Relaxed point defects in CdMg4Se5 (Cmc21)

Each is one defect in a periodic cell, named by the atoms that it adds and removes. Nearby atoms may have rearranged, and its site needn't be the most stable one. Unless it was free, the lattice is the bulk crystal's, which may come from another functional.

One Se vacancy (Cd6Mg24Se29, charge -2), relaxed in r2SCAN+rVV10:
59
Lattice="0 7.3207 -6.848 -10.5691 3.6604 0 0 7.3207 13.696" pbc="T T T"
Se -2.134 6.186 -4.264
Se -4.114 9.798 -4.293
Se -8.421 9.935 -4.22
Mg -1.741 8.762 -3.687
Mg -6.296 8.674 -3.443
Cd -10.543 8.581 -3.272
Se -2.084 8.496 -1.011
Se -8.399 4.892 -0.863
Se -6.325 8.574 -0.867
Se -8.467 12.144 -0.946
Se -4.199 4.923 -0.836
Se -10.558 8.33 -0.644
Mg -4.162 9.739 -0.103
Mg -4.231 2.476 -0.025
Mg -6.337 6.132 -0.037
Mg -2.016 6.082 0.02
Mg -8.509 9.723 0.001
Cd -10.568 13.453 0.02
Cd -0.083 1.854 0.756
Se -6.432 6.122 2.547
Se -4.194 9.755 2.51
Se -6.354 13.455 2.535
Se -2.051 6.024 2.599
Se -8.467 9.762 2.57
Se -0.009 9.7 2.691
Mg -4.243 4.939 3.331
Mg -8.833 5.223 3.268
Mg -6.363 8.573 3.327
Mg -2.136 8.435 3.389
Mg -8.426 12.151 3.392
Mg -4.274 12.182 3.397
Cd -0.005 12.269 3.354
Cd -10.411 7.771 3.56
Se -4.26 4.875 5.949
Se -6.36 8.515 5.949
Se -2.213 8.541 5.973
Se -8.361 12.198 5.978
Se -4.251 12.181 5.985
Se -0.004 12.304 6.04
Se -6.37 15.884 6.033
Se -0.02 5.035 6.256
Mg -6.399 6.061 6.773
Mg -2.197 6.127 6.848
Mg -4.293 9.762 6.83
Cd 0 9.768 6.811
Mg -8.414 9.786 6.867
Mg -6.31 13.46 6.86
Mg -2.158 13.456 6.853
Mg -8.454 17.161 6.899
Se -2.237 6.167 9.417
Se -8.342 9.838 9.439
Se -4.255 9.859 9.405
Se -6.339 13.529 9.435
Se -10.567 13.391 9.459
Mg -2.165 8.596 10.243
Mg -6.297 8.556 10.303
Mg -8.422 12.26 10.303
Mg -4.224 12.306 10.289
Se -2.264 8.49 12.756

One Se vacancy (Cd6Mg24Se29, charge -1, atomic moments summing to 0.4 μB), relaxed in r2SCAN+rVV10:
59
Lattice="0 7.3207 -6.848 -10.5691 3.6604 0 0 7.3207 13.696" pbc="T T T"
Se -2.132 6.164 -4.271
Se -4.178 9.799 -4.302
Se -8.447 9.924 -4.227
Mg -1.922 8.679 -3.655
Mg -6.328 8.641 -3.441
Cd -10.553 8.539 -3.301
Se -2.096 8.517 -1.02
Se -6.327 8.565 -0.87
Se -8.455 12.18 -0.946
Se -8.484 4.926 -0.767
Se -4.225 4.913 -0.847
Se -10.562 8.403 -0.651
Mg -4.18 9.748 -0.088
Mg -4.242 2.463 -0.039
Mg -6.35 6.127 -0.031
Mg -2.069 6.104 -0.01
Mg -8.472 9.754 -0.024
Cd -0.004 9.796 0.036
Cd -0.09 2.242 0.773
Se -4.175 9.744 2.518
Se -8.436 9.755 2.543
Se -6.347 13.429 2.539
Se -2.045 6.008 2.57
Se -6.38 6.14 2.554
Se -0.003 9.699 2.681
Mg -8.662 5.145 3.308
Cd -10.431 7.904 3.312
Mg -4.231 4.924 3.361
Mg -2.118 8.434 3.405
Mg -6.33 8.582 3.363
Mg -8.427 12.152 3.403
Mg -4.248 12.177 3.397
Cd -0.001 12.251 3.412
Se -4.245 4.874 5.96
Se -0.014 4.97 6.045
Se -6.344 8.532 5.97
Se -2.203 8.519 5.979
Se -8.376 12.174 5.978
Se -4.243 12.19 5.992
Se -6.369 15.869 6.016
Se -0.002 12.28 6.075
Mg -6.367 6.085 6.785
Mg -2.149 6.098 6.831
Cd -0.002 9.741 6.826
Mg -8.447 9.754 6.839
Mg -2.153 13.451 6.845
Mg -4.266 9.766 6.857
Mg -6.329 13.439 6.864
Mg -8.448 17.144 6.887
Se -2.201 6.157 9.41
Se -8.373 9.827 9.423
Se -4.239 9.827 9.439
Se -6.37 13.499 9.449
Se -0.001 9.708 9.479
Mg -6.32 8.539 10.276
Mg -2.147 8.575 10.304
Mg -4.242 12.283 10.277
Mg -8.447 12.236 10.359
Se -2.173 8.537 12.854

One Se vacancy (Cd6Mg24Se29, charge -3, atomic moments summing to 0.3 μB), relaxed in r2SCAN+rVV10:
59
Lattice="0 7.3207 -6.848 -10.5691 3.6604 0 0 7.3207 13.696" pbc="T T T"
Se -2.158 6.245 -4.251
Se -4.273 9.787 -4.306
Se -8.438 9.89 -4.213
Mg -1.86 8.906 -3.652
Mg -6.364 8.624 -3.415
Cd -0.022 4.949 -3.261
Se -2.123 8.489 -0.964
Se -8.376 4.909 -0.884
Se -4.19 4.903 -0.857
Se -8.417 12.112 -0.902
Se -6.328 8.549 -0.838
Se -0.002 4.69 -0.647
Mg -4.18 9.74 -0.073
Mg -4.242 2.461 -0.028
Mg -6.312 6.101 -0.013
Mg -2.031 6.083 0.036
Mg -8.512 9.699 0.042
Cd -10.557 13.445 -0.037
Cd -0.062 1.904 0.928
Se -4.233 9.798 2.534
Se -6.361 13.469 2.547
Se -6.268 6.108 2.561
Se -2.024 6.089 2.591
Se -8.503 9.71 2.601
Se -0.003 9.714 2.658
Mg -4.132 4.909 3.337
Mg -8.662 5.2 3.27
Mg -6.382 8.545 3.332
Mg -2.156 8.48 3.355
Mg -8.439 12.117 3.357
Mg -4.268 12.222 3.401
Cd -10.567 15.926 3.356
Cd -10.504 7.514 3.513
Se -4.231 4.871 5.961
Se -6.343 8.514 5.959
Se -2.201 8.55 5.955
Se -8.362 12.202 5.955
Se -4.233 12.205 5.987
Se -0.011 12.316 6.041
Se -6.399 15.894 6.016
Se -10.559 8.682 6.197
Mg -6.368 6.057 6.785
Mg -2.149 6.118 6.81
Mg -8.414 9.784 6.844
Mg -4.279 9.775 6.809
Cd -10.564 13.437 6.813
Mg -6.315 13.471 6.835
Mg -2.146 13.509 6.873
Mg -8.469 17.202 6.909
Se -2.222 6.165 9.383
Se -8.351 9.846 9.417
Se -4.257 9.861 9.381
Se -6.341 13.5 9.407
Se -0.009 9.74 9.458
Mg -2.178 8.586 10.234
Mg -6.306 8.577 10.295
Mg -8.423 12.261 10.3
Mg -4.214 12.306 10.274
Se -2.275 8.505 12.732

One Mg vacancy (Cd6Mg23Se30, charge -2), relaxed in r2SCAN+rVV10:
59
Lattice="0 7.3207 -6.848 -10.5691 3.6604 0 0 7.3207 13.696" pbc="T T T"
Se -2.176 6.124 -4.298
Se -8.388 9.773 -4.271
Se -4.223 9.765 -4.268
Mg -6.3 8.551 -3.399
Mg -2.142 8.537 -3.338
Cd -0.01 4.94 -3.247
Se -8.404 4.87 -0.833
Se -4.18 4.89 -0.819
Se -2.216 8.37 -0.833
Se -6.355 8.517 -0.831
Se -8.394 12.16 -0.841
Se -0.142 5.049 -0.677
Mg -4.183 9.7 -0.05
Cd -0.13 9.655 -0.077
Mg -4.234 2.534 -0.013
Mg -6.241 6.056 -0.026
Cd -10.567 6.229 -0.007
Mg -8.498 9.699 -0.028
Se -2.188 6.122 2.477
Se -6.334 6.095 2.582
Se 0 9.694 2.634
Se -8.387 9.766 2.572
Se -4.216 9.777 2.566
Se -6.335 13.452 2.57
Se -10.565 6.026 2.667
Mg -8.421 4.879 3.437
Mg -4.171 4.902 3.391
Cd -0.104 4.934 3.402
Mg -2.14 8.445 3.376
Mg -6.309 8.523 3.384
Mg -8.429 12.181 3.386
Mg -4.24 12.19 3.394
Cd -10.567 15.87 3.401
Se -4.235 4.846 6
Se -6.322 8.519 5.988
Se -2.171 8.52 5.977
Se -8.369 12.174 5.975
Se -4.217 12.19 5.979
Se -6.331 15.846 6.009
Se -10.547 8.585 6.095
Se -10.561 15.937 6.064
Mg -6.325 6.076 6.826
Mg -2.14 6.084 6.798
Mg -8.415 9.751 6.836
Mg -4.236 9.766 6.84
Cd -10.561 13.406 6.862
Mg -6.302 13.429 6.857
Mg -2.138 13.453 6.862
Mg -8.413 17.104 6.864
Se -2.18 6.149 9.389
Se -8.37 9.809 9.413
Se -4.221 9.797 9.413
Se -6.324 13.437 9.425
Se -10.554 13.387 9.513
Mg -6.299 8.557 10.284
Mg -2.135 8.563 10.285
Mg -8.408 12.226 10.307
Mg -4.223 12.222 10.383
Se -2.173 8.527 12.838

One Mg vacancy (Cd6Mg23Se30, charge -1, atomic moments summing to 0.6 μB), relaxed in r2SCAN+rVV10:
59
Lattice="0 7.3207 -6.848 -10.5691 3.6604 0 0 7.3207 13.696" pbc="T T T"
Se -2.177 6.105 -4.307
Se -8.415 9.768 -4.252
Se -4.221 9.765 -4.273
Mg -2.16 8.494 -3.377
Mg -6.318 8.554 -3.41
Cd -0.035 4.917 -3.253
Se -4.18 4.921 -0.852
Se -8.36 4.87 -0.823
Se -2.247 8.392 -0.826
Se -6.381 8.543 -0.84
Se -8.395 12.15 -0.841
Se -0.164 5.02 -0.648
Mg -4.194 2.521 -0.014
Mg -6.247 6.115 -0.007
Cd -10.543 6.183 0.005
Cd -0.091 9.637 -0.035
Mg -8.514 9.714 0.007
Mg -4.239 9.738 -0.032
Se -2.147 6.148 2.447
Se -6.334 6.104 2.581
Se -8.38 9.77 2.586
Se -4.222 9.783 2.563
Se -10.557 13.36 2.64
Se -6.33 13.445 2.564
Se -0.01 2.352 2.688
Mg -4.18 4.899 3.344
Mg -8.42 4.871 3.44
Cd -0.063 4.922 3.401
Mg -6.304 8.529 3.407
Mg -2.135 8.496 3.378
Mg -8.416 12.19 3.405
Mg -4.241 12.197 3.409
Cd -10.563 15.885 3.406
Se -4.218 4.857 5.95
Se -6.327 8.514 5.994
Se -2.173 8.513 5.968
Se -8.373 12.171 5.984
Se -4.222 12.189 5.987
Se -6.309 15.872 6.014
Se -0.002 4.896 6.081
Se -10.551 15.934 6.065
Mg -6.315 6.076 6.825
Mg -2.142 6.09 6.816
Mg -8.426 9.743 6.834
Mg -4.24 9.763 6.841
Mg -2.133 13.435 6.843
Cd -10.562 13.405 6.863
Mg -6.305 13.439 6.851
Mg -8.411 17.094 6.876
Se -2.181 6.143 9.393
Se -8.371 9.806 9.409
Se -4.221 9.787 9.418
Se -6.334 13.447 9.424
Se -10.554 13.38 9.521
Mg -6.305 8.549 10.281
Mg -2.133 8.555 10.282
Mg -8.409 12.218 10.303
Mg -4.24 12.215 10.318
Se -2.15 8.521 12.84

One Cd vacancy (Cd5Mg24Se30, charge -2), relaxed in r2SCAN+rVV10:
59
Lattice="0 7.3207 -6.848 -10.5691 3.6604 0 0 7.3207 13.696" pbc="T T T"
Se -2.18 6.112 -4.277
Se -8.395 9.771 -4.276
Se -4.235 9.762 -4.271
Mg -2.068 8.567 -3.481
Mg -6.328 8.544 -3.418
Cd -0.001 4.916 -3.268
Se -2.195 8.496 -0.88
Se -8.373 12.154 -0.883
Se -8.497 4.915 -0.797
Se -4.236 4.869 -0.828
Se -6.347 8.518 -0.84
Se -0.007 4.78 -0.688
Mg -8.52 9.703 -0.051
Cd -0.002 9.719 -0.062
Mg -4.176 2.4 -0.034
Mg -6.401 6.04 -0.042
Mg -2.064 6.044 -0.047
Mg -4.259 9.742 -0.028
Se -0.001 2.345 2.484
Se -6.339 6.113 2.574
Se -2.172 6.134 2.555
Se 0.001 9.716 2.624
Se -8.396 9.8 2.551
Se -4.229 9.796 2.565
Se -6.338 13.456 2.564
Cd -0.001 4.758 3.351
Mg -8.503 4.905 3.363
Mg -4.246 4.872 3.378
Mg -6.334 8.536 3.384
Mg -2.14 8.533 3.397
Mg -8.427 12.198 3.404
Mg -4.242 12.22 3.432
Cd -10.565 15.91 3.438
Se -4.222 4.863 5.983
Se -6.331 8.529 5.984
Se -2.178 8.52 5.969
Se -8.382 12.182 5.973
Se -4.226 12.188 6.007
Se -6.357 15.854 6.019
Se -10.561 8.614 6.053
Se -0.004 12.276 6.078
Mg -6.325 6.092 6.823
Mg -2.136 6.104 6.836
Mg -8.422 9.77 6.845
Mg -2.143 13.529 6.836
Mg -8.429 17.192 6.835
Mg -4.239 9.768 6.86
Cd -10.565 13.427 6.886
Mg -6.318 13.439 6.864
Se -2.187 6.158 9.404
Se -8.376 9.815 9.41
Se -4.22 9.776 9.431
Se -6.348 13.425 9.435
Se -10.568 13.363 9.499
Mg -6.315 8.564 10.301
Mg -4.24 12.214 10.302
Mg -2.126 8.565 10.402
Mg -8.437 12.224 10.407
Se -2.098 8.57 12.894

One interstitial Se atom (Cd6Mg24Se31, charge -2), loosely relaxed in r2SCAN+rVV10:
61
Lattice="0 7.3207 -6.848 -10.5691 3.6604 0 0 7.3207 13.696" pbc="T T T"
Se -2.223 6.175 -4.379
Se -4.294 9.84 -4.29
Se -8.428 9.859 -4.311
Mg -6.375 8.571 -3.483
Cd -0.041 5.018 -3.382
Mg -2.282 8.531 -3.389
Se -8.441 4.905 -0.911
Se -4.241 4.892 -0.919
Se -6.372 8.494 -0.95
Se -8.457 12.205 -0.939
Se -2.326 8.537 -0.836
Se -10.519 8.717 -0.743
Cd -0.064 2.518 -0.052
Mg -6.343 6.132 -0.055
Mg -4.253 2.5 0.001
Mg -2.157 6.128 -0.008
Cd -0.076 9.608 0.049
Mg -4.392 9.831 0.244
Mg -8.297 9.853 0.263
Se -6.32 10.978 1.635
Se -2.248 6.02 2.536
Se -6.398 6.229 2.503
Se -0.132 2.206 2.583
Se -10.332 13.262 2.682
Se -8.837 9.492 2.821
Se -3.743 9.537 2.79
Se -6.275 13.944 2.754
Mg -8.11 12.06 3.239
Mg -4.433 12.066 3.217
Mg -6.292 8.78 3.261
Cd -10.56 15.811 3.332
Mg -8.451 4.976 3.387
Mg -4.365 4.966 3.419
Cd -0.333 4.599 3.641
Mg -1.765 8.306 3.582
Se -4.183 4.887 5.942
Se -6.32 8.434 5.911
Se -8.336 12.139 5.883
Se -4.269 12.166 5.878
Se -0.01 12.265 6.023
Se -2.089 8.469 6.125
Se -6.376 15.971 6.053
Se -0.051 4.861 6.256
Mg -8.377 9.706 6.731
Mg -4.275 9.732 6.717
Mg -2.198 13.41 6.725
Mg -6.318 13.46 6.702
Cd -10.459 13.395 6.843
Mg -8.496 17.153 6.839
Mg -2.173 6.057 6.944
Mg -6.328 5.982 7.051
Se -8.477 9.934 9.333
Se -4.206 9.922 9.324
Se -6.378 13.485 9.311
Se -2.238 6.079 9.491
Se -0.062 9.8 9.507
Mg -2.219 8.545 10.189
Mg -8.481 12.311 10.218
Mg -4.272 12.294 10.198
Mg -6.346 8.945 10.34
Se -2.229 8.542 12.771

One interstitial Se atom (Cd6Mg24Se31, charge -1, atomic moments summing to 0.6 μB), loosely relaxed in r2SCAN+rVV10:
61
Lattice="0 7.3207 -6.848 -10.5691 3.6604 0 0 7.3207 13.696" pbc="T T T"
Se -2.213 6.184 -4.37
Se -8.416 9.838 -4.307
Se -4.27 9.839 -4.279
Mg -6.354 8.56 -3.494
Cd -0.045 4.989 -3.423
Mg -2.251 8.535 -3.392
Se -6.391 8.476 -0.951
Se -8.481 12.225 -0.964
Se -8.435 4.885 -0.897
Se -4.243 4.892 -0.899
Se -0.013 5.029 -0.777
Se -2.324 8.546 -0.835
Cd -0.065 2.487 -0.087
Mg -4.251 2.494 0.004
Mg -6.347 6.109 -0.045
Mg -2.182 6.136 0.008
Cd -0.092 9.663 0.018
Mg -8.385 9.823 0.07
Mg -4.424 9.767 0.216
Se -6.506 10.907 1.704
Se -6.358 6.2 2.52
Se -0.097 2.231 2.563
Se -2.233 6.055 2.579
Se -8.738 9.531 2.709
Se -3.79 9.589 2.75
Se -10.355 13.306 2.651
Se -6.209 13.898 2.7
Mg -6.231 8.685 3.328
Mg -4.372 12.096 3.297
Mg -8.142 12.188 3.293
Mg -8.431 4.952 3.358
Cd -10.545 15.845 3.373
Mg -4.346 4.928 3.475
Cd -0.314 4.604 3.587
Mg -1.79 8.375 3.572
Se -6.33 8.475 5.932
Se -8.342 12.16 5.893
Se -4.265 12.169 5.912
Se -4.268 4.858 6.037
Se -0.011 12.257 6.043
Se -6.364 15.948 6.041
Se -2.115 8.466 6.104
Se -0.037 4.911 6.176
Mg -2.188 13.416 6.745
Mg -6.314 13.46 6.742
Mg -8.381 9.747 6.767
Mg -4.263 9.746 6.759
Mg -8.482 17.13 6.841
Mg -2.191 6.055 6.931
Cd -10.486 13.39 6.852
Mg -6.404 6.049 6.997
Se -4.18 9.923 9.344
Se -6.365 13.472 9.332
Se -8.443 9.908 9.351
Se -2.209 6.081 9.475
Se -0.042 9.77 9.505
Mg -2.199 8.54 10.199
Mg -8.461 12.294 10.234
Mg -4.255 12.298 10.22
Mg -6.302 8.914 10.333
Se -2.235 8.531 12.774

One interstitial Mg atom (Cd6Mg25Se30, charge +1, atomic moments summing to 0.4 μB), loosely relaxed in r2SCAN+rVV10:
61
Lattice="0 7.3207 -6.848 -10.5691 3.6604 0 0 7.3207 13.696" pbc="T T T"
Se -2.221 6.117 -4.252
Se -8.39 9.778 -4.257
Se -4.243 9.827 -4.316
Mg -6.297 8.542 -3.464
Mg -2.198 8.544 -3.469
Cd -0.02 4.918 -3.403
Se -8.217 12.209 -0.953
Se -4.339 4.788 -0.901
Se -6.301 8.485 -0.893
Se -2.312 8.534 -0.928
Se -8.438 4.851 -0.849
Se -0.034 5.035 -0.695
Mg -2.34 6.092 -0.186
Mg -8.308 9.779 -0.18
Cd -10.541 13.336 -0.12
Mg -4.298 2.393 -0.023
Cd -0.046 2.443 -0.031
Mg -6.368 6.083 -0.036
Mg -4.293 9.82 -0.025
Mg -0.035 7.273 1.431
Se -6.321 6.177 2.521
Se -2.151 6.19 2.507
Se -8.469 9.844 2.513
Se -0.006 2.336 2.638
Se -4.295 9.831 2.553
Se -6.335 13.466 2.557
Se -0.031 9.697 2.719
Mg -8.372 4.887 3.361
Mg -4.283 4.902 3.398
Mg -6.342 8.566 3.411
Cd -0.025 4.765 3.54
Mg -2.257 8.64 3.512
Mg -4.264 12.24 3.451
Mg -8.374 12.295 3.51
Cd -0.014 12.282 3.523
Se -4.184 4.905 5.953
Se -2.216 8.521 6.036
Se -6.362 8.569 5.968
Se -8.413 12.168 6.035
Se -4.255 12.2 6.013
Se -6.394 15.829 6.004
Se -0.001 4.916 6.136
Se -0.03 12.279 6.157
Mg -6.242 6.161 6.83
Mg -2.145 6.113 6.881
Cd -0.024 9.747 6.892
Mg -8.423 9.763 6.885
Mg -4.285 9.788 6.858
Mg -6.344 13.425 6.861
Mg -2.183 13.427 6.882
Mg -8.446 17.089 6.879
Se -2.19 6.127 9.431
Se -8.407 9.789 9.435
Se -4.256 9.76 9.417
Se -6.371 13.442 9.421
Se -0.026 9.706 9.543
Mg -4.302 12.178 10.226
Mg -2.175 8.541 10.282
Mg -6.337 8.554 10.289
Mg -8.443 12.207 10.285
Se -2.216 8.504 12.843

Se in place of one Mg atom (Cd6Mg23Se31, charge -2), relaxed in r2SCAN+rVV10:
60
Lattice="0 7.3207 -6.848 -10.5691 3.6604 0 0 7.3207 13.696" pbc="T T T"
Se -2.063 6.152 -4.326
Se -8.352 9.769 -4.253
Se -4.252 9.635 -4.152
Mg -6.336 8.455 -3.354
Cd -10.508 8.544 -3.252
Mg -2.14 8.514 -3.243
Se -4.928 4.48 -1.427
Se -6.297 8.483 -0.788
Se -8.363 12.161 -0.793
Se -8.402 4.941 -0.732
Se -0.073 5.063 -0.687
Se -2.152 8.41 -0.743
Cd -0.061 9.721 -0.076
Mg -4.158 9.757 -0.077
Cd -0.007 2.575 -0.005
Mg -8.433 9.69 -0.031
Mg -4.145 2.627 0.138
Mg -6.112 6.086 0.159
Se -3.454 5.314 0.552
Se -8.35 9.811 2.555
Se -4.218 9.819 2.552
Se -10.517 13.423 2.621
Se -6.291 13.501 2.566
Se -0.042 2.346 2.683
Se -6.459 6.137 2.714
Se -2.121 6.133 2.763
Mg -4.275 4.841 3.235
Mg -2.103 8.587 3.327
Cd -10.504 8.526 3.43
Mg -6.3 8.57 3.413
Mg -8.389 12.23 3.353
Mg -4.197 12.243 3.375
Cd -10.52 15.934 3.401
Mg -8.492 4.847 3.498
Se -4.222 4.869 5.933
Se -2.085 8.554 5.917
Se -8.371 12.169 5.924
Se -6.308 8.549 5.989
Se -4.157 12.222 5.963
Se -6.273 15.84 6.042
Se -10.494 8.635 6.106
Se -10.51 15.982 6.06
Mg -2.132 6.11 6.728
Mg -4.176 9.759 6.719
Mg -6.277 6.1 6.813
Mg -6.314 13.428 6.753
Mg -2.079 13.522 6.823
Mg -8.366 9.794 6.877
Cd -10.505 13.453 6.865
Mg -8.343 17.135 6.864
Se -2.133 6.17 9.341
Se -4.149 9.734 9.261
Se -6.367 13.433 9.295
Se -8.301 9.835 9.449
Se -10.482 13.355 9.514
Mg -4.178 12.226 9.934
Mg -6.213 8.61 10.328
Mg -2.091 8.58 10.252
Mg -8.333 12.222 10.408
Se -2.187 8.596 12.809

Se in place of one Mg atom (Cd6Mg23Se31, charge -4), loosely relaxed in r2SCAN+rVV10:
60
Lattice="0 7.3207 -6.848 -10.5691 3.6604 0 0 7.3207 13.696" pbc="T T T"
Se -8.386 9.941 -4.406
Se -4.313 9.885 -4.286
Se -2.312 6.082 -4.14
Mg -2.22 8.569 -3.567
Mg -6.364 8.623 -3.402
Cd -10.552 8.7 -3.424
Mg -4.436 4.733 -2.937
Se -6.47 4.222 -1.248
Se -6.176 8.474 -0.873
Se -2.098 8.628 -0.94
Se -8.271 12.28 -0.92
Se -3.056 4.343 -0.761
Se -10.198 8.848 -0.777
Mg -4.836 2.562 -0.059
Cd -0.884 2.79 -0.089
Mg -4.222 9.781 -0.075
Mg -1.787 6.29 0.016
Mg -8.061 9.851 -0.031
Cd -10.477 13.398 0.002
Se -0.064 2.455 2.531
Se -6.297 6.221 2.484
Se -4.153 9.88 2.54
Se -2.112 6.255 2.587
Se -8.272 9.881 2.569
Se -6.265 13.564 2.606
Se -10.486 13.426 2.664
Mg -8.358 5.026 3.294
Mg -4.286 4.994 3.349
Cd -10.499 8.613 3.347
Mg -6.219 8.539 3.392
Mg -2.088 8.647 3.45
Mg -8.315 12.283 3.453
Mg -4.2 12.291 3.486
Cd -10.487 15.997 3.544
Se -4.149 4.916 5.981
Se -6.266 8.533 5.997
Se -2.165 8.478 5.999
Se -10.53 8.6 6.041
Se -8.409 12.033 5.985
Se -4.278 11.976 6.034
Se -6.756 15.488 6.087
Se -0.079 12.16 6.153
Mg -8.456 17.409 6.634
Mg -6.225 6.147 6.876
Mg -2.078 6.103 6.904
Mg -8.379 9.678 6.879
Cd -10.528 13.357 6.907
Mg -4.197 9.66 7.049
Mg -6.33 13.217 6.963
Mg -2.239 13.282 6.99
Se -8.333 9.848 9.4
Se -2.109 6.194 9.462
Se -10.448 13.484 9.486
Se -6.278 13.492 9.467
Se -4.054 9.713 9.578
Mg -6.259 8.779 10.532
Mg -8.274 12.243 10.643
Mg -1.778 8.506 10.745
Se -10.05 11.872 12.442
Se -2.943 8.192 13.011

Se in place of one Mg atom (Cd6Mg23Se31, charge +1, atomic moments summing to 0.6 μB), relaxed in r2SCAN+rVV10:
60
Lattice="0 7.3207 -6.848 -10.5691 3.6604 0 0 7.3207 13.696" pbc="T T T"
Se -2.217 6.112 -4.294
Se -8.391 9.787 -4.29
Se -4.257 9.75 -4.292
Cd -0.025 4.886 -3.572
Mg -2.17 8.521 -3.512
Mg -6.339 8.509 -3.444
Se -8.372 4.844 -0.866
Se -6.355 8.515 -0.872
Se -2.17 8.666 -0.909
Se -8.389 12.168 -0.876
Se -4.247 4.862 -0.842
Se -10.496 8.5 -0.826
Cd -0.028 2.254 0.024
Mg -4.269 2.438 -0.019
Mg -6.319 6.108 0.001
Mg -8.386 9.78 0.005
Mg -4.335 9.789 0.02
Cd -10.489 13.468 0.034
Se -1.718 6.337 0.177
Se -6.367 6.135 2.568
Se -8.371 9.807 2.553
Se -4.236 9.77 2.569
Se -6.335 13.428 2.554
Se -0.013 2.376 2.66
Se -2.177 6.106 2.687
Se -10.558 13.36 2.663
Mg -4.354 4.821 3.396
Mg -8.428 4.873 3.411
Mg -6.317 8.544 3.439
Mg -8.406 12.216 3.438
Mg -4.261 12.199 3.426
Cd 0 12.241 3.446
Cd -10.464 8.536 3.475
Mg -2.141 8.621 3.455
Se -4.224 4.858 5.96
Se -6.349 8.514 5.999
Se -2.199 8.505 5.995
Se -8.381 12.173 5.992
Se -4.252 12.16 5.99
Se -6.344 15.834 5.989
Se 0.001 4.989 6.094
Se -0.01 12.257 6.098
Mg -6.315 6.098 6.836
Cd -0.001 9.719 6.846
Mg -6.317 13.419 6.848
Mg -2.179 13.385 6.83
Mg -8.418 17.064 6.832
Mg -2.168 6.103 6.864
Mg -8.402 9.776 6.866
Mg -4.269 9.754 6.855
Se -2.193 6.112 9.415
Se -8.384 9.776 9.421
Se -4.238 9.766 9.424
Se -6.342 13.421 9.419
Se -0.007 9.662 9.507
Mg -6.319 8.523 10.266
Mg -2.167 8.524 10.26
Mg -8.414 12.186 10.262
Mg -4.271 12.177 10.283
Se -2.222 8.479 12.827

Se in place of one Mg atom (Cd6Mg23Se31, charge -1, atomic moments summing to 0.6 μB), loosely relaxed in r2SCAN+rVV10:
60
Lattice="0 7.3207 -6.848 -10.5691 3.6604 0 0 7.3207 13.696" pbc="T T T"
Se -2.114 6.161 -4.34
Se -8.367 9.783 -4.281
Se -4.215 9.783 -4.248
Mg -6.301 8.538 -3.428
Mg -2.138 8.542 -3.342
Cd -10.542 8.586 -3.291
Se -4.761 4.578 -1.27
Se -6.31 8.533 -0.855
Se -8.43 4.923 -0.803
Se -2.181 8.403 -0.824
Se -8.357 12.172 -0.845
Se -0.076 5.07 -0.71
Cd -0.057 9.665 -0.062
Mg -4.188 2.477 0.028
Cd -0.011 2.582 -0.017
Mg -6.275 6.14 0.035
Mg -8.44 9.727 -0.044
Mg -4.172 9.715 -0.019
Se -3.188 5.546 0.51
Se -8.336 9.782 2.542
Se -6.338 6.097 2.611
Se -4.208 9.79 2.577
Se -10.521 13.385 2.622
Se -6.315 13.469 2.596
Se -10.564 6.01 2.658
Se -2.106 6.133 2.845
Mg -8.424 4.863 3.443
Mg -6.288 8.53 3.405
Mg -2.099 8.607 3.411
Mg -8.401 12.192 3.387
Mg -4.212 12.221 3.395
Cd -10.512 15.908 3.391
Mg -4.238 4.878 3.489
Cd -10.465 8.506 3.466
Se -6.318 8.514 5.979
Se -2.108 8.54 5.977
Se -8.38 12.148 5.951
Se -4.183 12.2 5.98
Se -6.316 15.832 6.012
Se -10.515 15.959 6.047
Se -4.221 4.855 6.064
Se -10.516 8.586 6.127
Mg -2.111 6.108 6.805
Mg -4.211 9.747 6.755
Mg -6.323 13.416 6.769
Mg -2.089 13.475 6.803
Mg -8.377 17.133 6.848
Mg -6.31 6.099 6.868
Mg -8.38 9.76 6.868
Cd -10.51 13.445 6.868
Se -4.185 9.735 9.308
Se -6.352 13.471 9.326
Se -2.141 6.15 9.389
Se -8.319 9.84 9.432
Se -10.516 13.389 9.511
Mg -4.211 12.212 9.961
Mg -2.1 8.571 10.243
Mg -6.261 8.58 10.299
Mg -8.372 12.245 10.336
Se -2.158 8.561 12.801

Se in place of one Mg atom (Cd6Mg23Se31, charge -3, atomic moments summing to 0.6 μB), loosely relaxed in r2SCAN+rVV10:
60
Lattice="0 7.3207 -6.848 -10.5691 3.6604 0 0 7.3207 13.696" pbc="T T T"
Se -2.073 6.138 -4.283
Se -4.236 9.648 -4.189
Se -8.381 9.795 -4.213
Mg -6.325 8.502 -3.385
Cd -10.508 8.491 -3.221
Mg -2.158 8.521 -3.225
Se -5.499 4.168 -1.793
Se -6.293 8.424 -0.813
Se -8.322 12.153 -0.777
Se -0.092 5.109 -0.659
Se -2.165 8.401 -0.726
Se -8.582 4.97 -0.593
Cd -0.048 9.671 -0.064
Mg -4.175 9.752 -0.086
Mg -4.305 2.696 0.044
Mg -8.409 9.661 -0.043
Cd -0.174 2.633 0.075
Mg -6.129 5.952 0.065
Se -3.646 5.207 0.421
Se -8.3 9.841 2.544
Se -4.184 9.839 2.554
Se -10.476 13.438 2.628
Se -6.252 13.631 2.602
Se -6.453 6.151 2.678
Se -0.059 2.394 2.76
Se -2.048 6.182 2.798
Mg -4.221 4.878 3.101
Mg -8.321 12.275 3.333
Mg -4.19 12.289 3.337
Mg -6.267 8.566 3.394
Mg -2.051 8.605 3.36
Cd -10.492 15.943 3.424
Mg -8.48 4.886 3.504
Cd -10.465 8.597 3.486
Se -4.216 4.864 5.9
Se -2.019 8.556 5.939
Se -8.407 12.117 5.901
Se -4.143 12.207 5.927
Se -6.282 8.547 5.973
Se -6.384 15.736 6.105
Se -10.552 15.976 6.093
Se -10.458 8.591 6.156
Mg -2.11 6.092 6.682
Mg -4.131 9.744 6.667
Mg -6.336 13.331 6.703
Mg -6.238 6.11 6.854
Mg -8.34 9.771 6.904
Mg -2.117 13.547 6.856
Mg -8.391 17.14 6.902
Cd -10.463 13.462 6.976
Se -4.014 9.731 9.183
Se -6.351 13.519 9.206
Se -2.093 6.169 9.317
Se -8.285 9.847 9.459
Se -10.317 13.297 9.608
Mg -4.227 12.218 9.915
Mg -1.99 8.579 10.24
Mg -6.11 8.881 10.457
Mg -8.016 12.151 10.603
Se -2.29 8.613 12.798
